Relaxed structures: Pnma CaH2(001) on P63/mmc BaAgP(10-12)

5 cells of CaH2(001) on 2 of BaAgP(10-12), with [1-20] along [1-210]; the film is strained by +4.2% and −2.7% in the plane and −0.2% along its normal. The learned potential PET-MAD placed the film on the substrate, for up to three pairs of terminations. DFT then relaxed up to 6 Å on each side of the interface, with the rest of the substrate held and the rest of the film rigid, and the same atoms of each slab alone.

The interface (32 Ag, 32 Ba, 60 Ca, 120 H and 32 P atoms), relaxed in r2SCAN+rVV10:
276
Lattice="-8.9675 0 0 -4.4837 -11.7853 0 0 0 56" pbc="T T F"
P -8.964 -3.708 7.039
P -4.48 -3.708 7.039
Ag -11.207 -9.289 7.062
Ag -6.724 -9.289 7.062
Ba -11.207 -5.959 7.067
Ba -6.723 -5.959 7.067
Ba -8.97 -0.382 7.35
Ba -4.486 -0.382 7.35
P -8.965 -8.731 7.713
P -4.481 -8.731 7.713
Ag -6.721 -2.778 7.711
Ag -2.238 -2.778 7.711
Ag -8.964 -6.88 9.613
Ag -4.481 -6.88 9.613
P -6.723 -0.931 9.648
P -2.24 -0.931 9.648
Ba -8.968 -3.549 10.22
Ba -4.484 -3.549 10.22
Ba -11.211 -9.413 10.273
Ba -6.727 -9.413 10.273
P -11.208 -6.109 10.653
P -6.724 -6.109 10.653
Ag -8.963 -0.152 10.689
Ag -4.479 -0.152 10.689
P -8.967 -10.274 12.634
P -4.484 -10.274 12.634
Ag -6.726 -4.381 12.634
Ag -2.242 -4.381 12.634
Ba -8.967 -6.901 13.121
Ba -4.484 -6.901 13.121
Ba -6.726 -1.008 13.121
Ba -2.242 -1.008 13.121
Ag -11.209 -9.421 13.608
Ag -6.726 -9.421 13.608
P -8.967 -3.528 13.608
P -4.484 -3.528 13.608
P -11.209 -7.715 15.555
P -6.726 -7.715 15.555
Ag -8.967 -1.823 15.555
Ag -4.484 -1.823 15.555
Ba -8.967 -10.235 16.042
Ba -4.484 -10.235 16.042
Ba -6.726 -4.342 16.042
Ba -2.242 -4.342 16.042
Ag -8.967 -6.862 16.529
Ag -4.484 -6.862 16.529
P -6.726 -0.97 16.529
P -2.242 -0.97 16.529
Ag -11.209 -11.049 18.476
Ag -6.726 -11.049 18.476
P -8.967 -5.156 18.476
P -4.484 -5.156 18.476
Ba -11.209 -7.676 18.963
Ba -6.726 -7.676 18.963
Ba -8.967 -1.784 18.963
Ba -4.484 -1.784 18.963
P -8.967 -10.196 19.45
P -4.484 -10.196 19.45
Ag -6.726 -4.303 19.45
Ag -2.242 -4.303 19.45
Ag -8.967 -8.49 21.397
Ag -4.484 -8.49 21.397
P -6.726 -2.598 21.397
P -2.242 -2.598 21.397
Ba -11.209 -11.01 21.883
Ba -6.726 -11.01 21.883
Ba -8.967 -5.117 21.883
Ba -4.484 -5.117 21.883
P -11.209 -7.637 22.37
P -6.726 -7.637 22.37
Ag -8.967 -1.745 22.37
Ag -4.484 -1.745 22.37
Ag -11.183 -5.955 24.323
P -8.97 -0.08 24.317
P -4.45 -0.003 24.287
Ag -6.681 -5.93 24.379
Ba -4.494 -8.421 24.647
Ba -8.893 -8.45 24.842
Ba -6.671 -2.591 24.828
Ba -2.222 -2.589 24.847
Ag -11.255 -11.036 25.231
Ag -6.615 -10.933 25.327
P -8.912 -5.098 25.323
P -4.438 -5.106 25.379
P -11.222 -9.106 26.859
Ag -8.89 -3.362 27.24
P -6.807 -9.217 27.372
Ag -4.383 -3.428 27.441
Ba -4.391 -0.043 27.476
Ba -11.025 -6.037 27.624
Ag -4.483 -8.705 27.81
Ba -6.711 -5.783 27.925
Ba -0.039 -0.054 27.946
P -6.637 -2.347 28.112
P -2.101 -2.556 28.295
Ag -10.849 -9.239 29.279
H -4.323 -5.709 29.342
H -9.72 -10.653 29.607
H -9.602 -5.165 30.123
H -9.773 -7.979 30.178
H -7.041 -7.339 30.173
Ca -7.714 -9.556 30.253
Ca -8.578 -2.887 30.326
H -6.221 -11.397 30.437
H -8.151 -0.508 30.369
Ca -2.78 -4.381 30.47
H -12.316 -9.313 30.568
Ca -4.844 -7.529 30.634
H -7.11 -4.68 30.62
Ca -5.915 -0.727 30.666
H -4.285 -2.509 30.903
H -8.625 -11.452 31.608
H -3.108 -6.621 31.598
H -5.949 -9.128 31.656
Ca -8.236 -6.256 31.738
H -1.382 -3.227 31.659
H -7.004 -2.209 31.801
Ca -2.594 -1.27 31.819
Ca -4.546 -10.882 31.905
Ca -10.856 -8.468 32.13
Ca -5.65 -3.859 32.098
H -8.508 -8.665 32.38
H -5.738 -6.316 32.409
H -11.155 -11.079 32.468
H -3.411 -4.236 32.602
H -9.364 -1.294 32.593
H -4.001 -8.608 33.246
H -7.815 -4.155 33.228
H -10.278 -6.338 33.288
H -6.721 -11.045 33.366
H -5.072 -1.589 33.365
Ca -9.085 -10.918 33.788
Ca -6.438 -8.525 33.788
Ca -3.738 -6.122 33.802
Ca -10.075 -3.747 33.812
Ca -7.378 -1.356 33.847
H -7.803 -6.727 34.007
H -2.474 -1.958 34.021
H -13.19 -11.319 34.105
H -10.451 -9.097 34.14
H -5.168 -4.353 34.157
H -8.125 -9.261 35.031
H -5.434 -6.909 35.027
H -10.809 -11.581 35.06
H -2.75 -4.536 35.057
H -9.038 -2.193 35.054
Ca -12.197 -9.81 35.294
Ca -9.507 -7.453 35.294
Ca -6.816 -5.096 35.294
Ca -4.126 -2.739 35.294
Ca -1.436 -0.382 35.294
H -5.6 -9.63 35.733
H -2.91 -7.273 35.733
H -9.187 -4.916 35.733
H -6.497 -2.559 35.733
H -3.807 -0.202 35.733
H -10.086 -9.63 36.727
H -7.395 -7.273 36.727
H -4.705 -4.916 36.727
H -2.015 -2.559 36.727
H -8.292 -0.202 36.727
Ca -7.714 -9.809 37.166
Ca -5.024 -7.452 37.166
Ca -2.334 -5.094 37.166
Ca -8.611 -2.737 37.166
Ca -5.921 -0.38 37.166
H -6.34 -11.615 37.43
H -3.65 -9.258 37.43
H -9.927 -6.901 37.43
H -7.237 -4.544 37.43
H -4.546 -2.187 37.43
H -8.706 -11.427 38.404
H -6.016 -9.069 38.404
H -3.325 -6.712 38.404
H -9.603 -4.355 38.404
H -6.912 -1.998 38.404
Ca -4.642 -10.874 38.668
Ca -10.919 -8.517 38.668
Ca -8.229 -6.16 38.668
Ca -5.538 -3.803 38.668
Ca -2.848 -1.446 38.668
H -11.237 -11.053 39.106
H -8.547 -8.696 39.106
H -5.856 -6.339 39.106
H -3.166 -3.982 39.106
H -9.443 -1.625 39.106
H -6.752 -11.051 40.102
H -4.062 -8.694 40.102
H -10.339 -6.337 40.102
H -7.649 -3.98 40.102
H -4.959 -1.623 40.102
Ca -9.124 -10.876 40.541
Ca -6.434 -8.518 40.541
Ca -3.744 -6.161 40.541
Ca -10.021 -3.804 40.541
Ca -7.33 -1.447 40.541
H -13.189 -11.427 40.803
H -10.499 -9.07 40.803
H -7.809 -6.713 40.803
H -5.119 -4.356 40.803
H -2.428 -1.999 40.803
H -10.823 -11.614 41.779
H -8.133 -9.256 41.779
H -5.443 -6.899 41.779
H -2.752 -4.542 41.779
H -9.03 -2.185 41.779
Ca -12.197 -9.81 42.042
Ca -9.507 -7.453 42.042
Ca -6.816 -5.096 42.042
Ca -4.126 -2.739 42.042
Ca -1.436 -0.382 42.042
H -5.6 -9.63 42.48
H -2.91 -7.273 42.48
H -9.187 -4.916 42.48
H -6.497 -2.559 42.48
H -3.807 -0.202 42.48
H -10.086 -9.63 43.475
H -7.395 -7.273 43.475
H -4.705 -4.916 43.475
H -2.015 -2.559 43.475
H -8.292 -0.202 43.475
Ca -7.714 -9.809 43.914
Ca -5.024 -7.452 43.914
Ca -2.334 -5.094 43.914
Ca -8.611 -2.737 43.914
Ca -5.921 -0.38 43.914
H -6.34 -11.615 44.177
H -3.65 -9.258 44.177
H -9.927 -6.901 44.177
H -7.237 -4.544 44.177
H -4.546 -2.187 44.177
H -8.712 -11.419 45.129
H -6.021 -9.062 45.129
H -3.331 -6.705 45.129
H -9.608 -4.348 45.129
H -6.918 -1.991 45.129
Ca -4.639 -10.87 45.362
Ca -10.916 -8.513 45.362
Ca -8.226 -6.156 45.362
Ca -5.536 -3.799 45.362
Ca -2.846 -1.442 45.362
H -11.239 -11.032 45.822
H -8.549 -8.675 45.822
H -5.859 -6.318 45.822
H -3.169 -3.961 45.822
H -9.446 -1.604 45.822
H -6.776 -11.04 46.722
H -4.086 -8.682 46.722
H -10.363 -6.325 46.722
H -7.673 -3.968 46.722
H -4.983 -1.611 46.722
Ca -9.117 -10.903 47.332
Ca -6.427 -8.546 47.332
Ca -3.737 -6.189 47.332
Ca -10.014 -3.832 47.332
Ca -7.324 -1.475 47.332
H -13.153 -11.473 47.436
H -10.463 -9.116 47.436
H -7.773 -6.759 47.436
H -5.083 -4.402 47.436
H -2.392 -2.045 47.436
H -10.891 -11.538 48.598
Ca -12.237 -9.746 48.558
H -8.201 -9.181 48.598
Ca -9.547 -7.389 48.558
H -5.511 -6.824 48.598
Ca -6.857 -5.032 48.558
H -2.821 -4.467 48.598
Ca -4.167 -2.674 48.558
H -9.098 -2.11 48.598
Ca -1.476 -0.317 48.558
H -5.412 -9.957 49.032
H -11.689 -7.6 49.032
H -8.999 -5.243 49.032
H -6.309 -2.886 49.032
H -3.619 -0.529 49.032

The strained slab of Pnma CaH2(001) alone (60 Ca and 120 H atoms), relaxed in r2SCAN+rVV10:
180
Lattice="-8.9675 0 0 -4.4837 -11.7853 0 0 0 32" pbc="T T F"
H -9.866 -9.925 6.568
H -7.176 -7.569 6.568
H -4.486 -5.211 6.568
H -1.795 -2.854 6.568
H -8.072 -0.497 6.568
H -6.367 -11.516 6.986
Ca -7.71 -9.726 7.045
H -3.676 -9.159 6.986
Ca -5.02 -7.369 7.045
H -9.954 -6.802 6.987
Ca -2.33 -5.012 7.045
H -7.263 -4.445 6.987
Ca -8.607 -2.655 7.045
H -4.573 -2.088 6.986
Ca -5.917 -0.298 7.045
H -8.633 -11.441 8.155
H -5.942 -9.084 8.155
H -3.252 -6.727 8.155
H -9.529 -4.37 8.155
H -6.839 -2.013 8.155
Ca -4.594 -10.874 8.263
Ca -10.871 -8.517 8.263
Ca -8.181 -6.16 8.263
Ca -5.491 -3.803 8.263
Ca -2.801 -1.446 8.264
H -11.211 -11.018 8.861
H -8.521 -8.661 8.862
H -5.83 -6.304 8.862
H -3.14 -3.947 8.862
H -9.417 -1.59 8.863
H -6.715 -11.005 9.755
H -4.024 -8.648 9.754
H -10.302 -6.291 9.754
H -7.611 -3.933 9.754
H -4.921 -1.576 9.754
Ca -9.081 -10.844 10.25
Ca -6.391 -8.487 10.25
Ca -3.7 -6.13 10.25
Ca -9.977 -3.773 10.25
Ca -7.287 -1.416 10.25
H -13.159 -11.396 10.451
H -10.469 -9.038 10.451
H -7.779 -6.681 10.451
H -5.088 -4.324 10.451
H -2.398 -1.967 10.451
H -10.784 -11.584 11.449
H -8.094 -9.227 11.449
H -5.403 -6.87 11.45
H -2.713 -4.513 11.45
H -8.99 -2.156 11.45
Ca -12.156 -9.791 11.682
Ca -9.466 -7.434 11.682
Ca -6.776 -5.077 11.682
Ca -4.086 -2.72 11.682
Ca -1.395 -0.362 11.682
H -5.56 -9.611 12.12
H -2.87 -7.254 12.12
H -9.147 -4.896 12.12
H -6.457 -2.539 12.12
H -3.767 -0.182 12.12
H -10.045 -9.611 13.115
H -7.355 -7.253 13.115
H -4.665 -4.896 13.115
H -1.975 -2.539 13.115
H -8.252 -0.182 13.115
Ca -7.674 -9.789 13.554
Ca -4.984 -7.432 13.554
Ca -2.293 -5.075 13.554
Ca -8.571 -2.718 13.554
Ca -5.88 -0.361 13.554
H -6.299 -11.595 13.817
H -3.609 -9.239 13.817
H -9.886 -6.881 13.817
H -7.196 -4.524 13.817
H -4.506 -2.167 13.817
H -8.666 -11.407 14.792
H -5.975 -9.05 14.792
H -3.285 -6.693 14.792
H -9.562 -4.336 14.792
H -6.872 -1.979 14.792
Ca -4.601 -10.855 15.056
Ca -10.879 -8.498 15.056
Ca -8.188 -6.141 15.056
Ca -5.498 -3.784 15.056
Ca -2.808 -1.427 15.056
H -11.197 -11.034 15.494
H -8.506 -8.677 15.494
H -5.816 -6.319 15.494
H -3.126 -3.962 15.494
H -9.403 -1.605 15.494
H -6.712 -11.031 16.49
H -4.022 -8.674 16.49
H -10.299 -6.317 16.49
H -7.609 -3.96 16.49
H -4.918 -1.603 16.49
Ca -9.084 -10.856 16.928
Ca -6.394 -8.499 16.928
Ca -3.703 -6.142 16.928
Ca -9.98 -3.785 16.928
Ca -7.29 -1.428 16.928
H -13.149 -11.408 17.191
H -10.459 -9.051 17.191
H -7.769 -6.694 17.191
H -5.078 -4.337 17.191
H -2.388 -1.98 17.191
H -10.783 -11.594 18.167
H -8.092 -9.237 18.167
H -5.402 -6.88 18.167
H -2.712 -4.523 18.167
H -8.989 -2.166 18.167
Ca -12.156 -9.791 18.43
Ca -9.466 -7.434 18.43
Ca -6.776 -5.077 18.43
Ca -4.086 -2.72 18.43
Ca -1.395 -0.362 18.43
H -5.56 -9.611 18.868
H -2.87 -7.254 18.868
H -9.147 -4.896 18.868
H -6.457 -2.539 18.868
H -3.767 -0.182 18.868
H -10.045 -9.611 19.863
H -7.355 -7.253 19.863
H -4.665 -4.896 19.863
H -1.975 -2.539 19.863
H -8.252 -0.182 19.863
Ca -7.674 -9.789 20.302
Ca -4.984 -7.432 20.302
Ca -2.293 -5.075 20.302
Ca -8.571 -2.718 20.302
Ca -5.88 -0.361 20.302
H -6.299 -11.595 20.565
H -3.609 -9.239 20.565
H -9.886 -6.881 20.565
H -7.196 -4.524 20.565
H -4.506 -2.167 20.565
H -8.671 -11.4 21.516
H -5.981 -9.043 21.516
H -3.291 -6.685 21.516
H -9.568 -4.328 21.516
H -6.878 -1.971 21.516
Ca -4.599 -10.851 21.75
Ca -10.876 -8.494 21.75
Ca -8.186 -6.136 21.75
Ca -5.496 -3.78 21.75
Ca -2.805 -1.422 21.75
H -11.199 -11.012 22.21
H -8.509 -8.655 22.21
H -5.819 -6.298 22.21
H -3.128 -3.941 22.21
H -9.406 -1.584 22.21
H -6.736 -11.02 23.11
H -4.046 -8.663 23.11
H -10.323 -6.306 23.11
H -7.633 -3.949 23.11
H -4.942 -1.592 23.11
Ca -9.077 -10.884 23.72
Ca -6.387 -8.527 23.72
Ca -3.697 -6.17 23.72
Ca -9.974 -3.813 23.72
Ca -7.284 -1.456 23.72
H -13.113 -11.454 23.824
H -10.423 -9.097 23.824
H -7.733 -6.74 23.824
H -5.042 -4.383 23.824
H -2.352 -2.026 23.824
Ca -12.197 -9.726 24.946
Ca -9.507 -7.369 24.946
Ca -6.816 -5.012 24.946
Ca -4.126 -2.655 24.946
Ca -1.436 -0.298 24.946
H -10.851 -11.519 24.986
H -8.161 -9.162 24.986
H -5.471 -6.805 24.986
H -2.78 -4.447 24.986
H -9.057 -2.091 24.986
H -5.372 -9.938 25.42
H -11.649 -7.581 25.42
H -8.959 -5.224 25.42
H -6.269 -2.867 25.42
H -3.578 -0.51 25.42
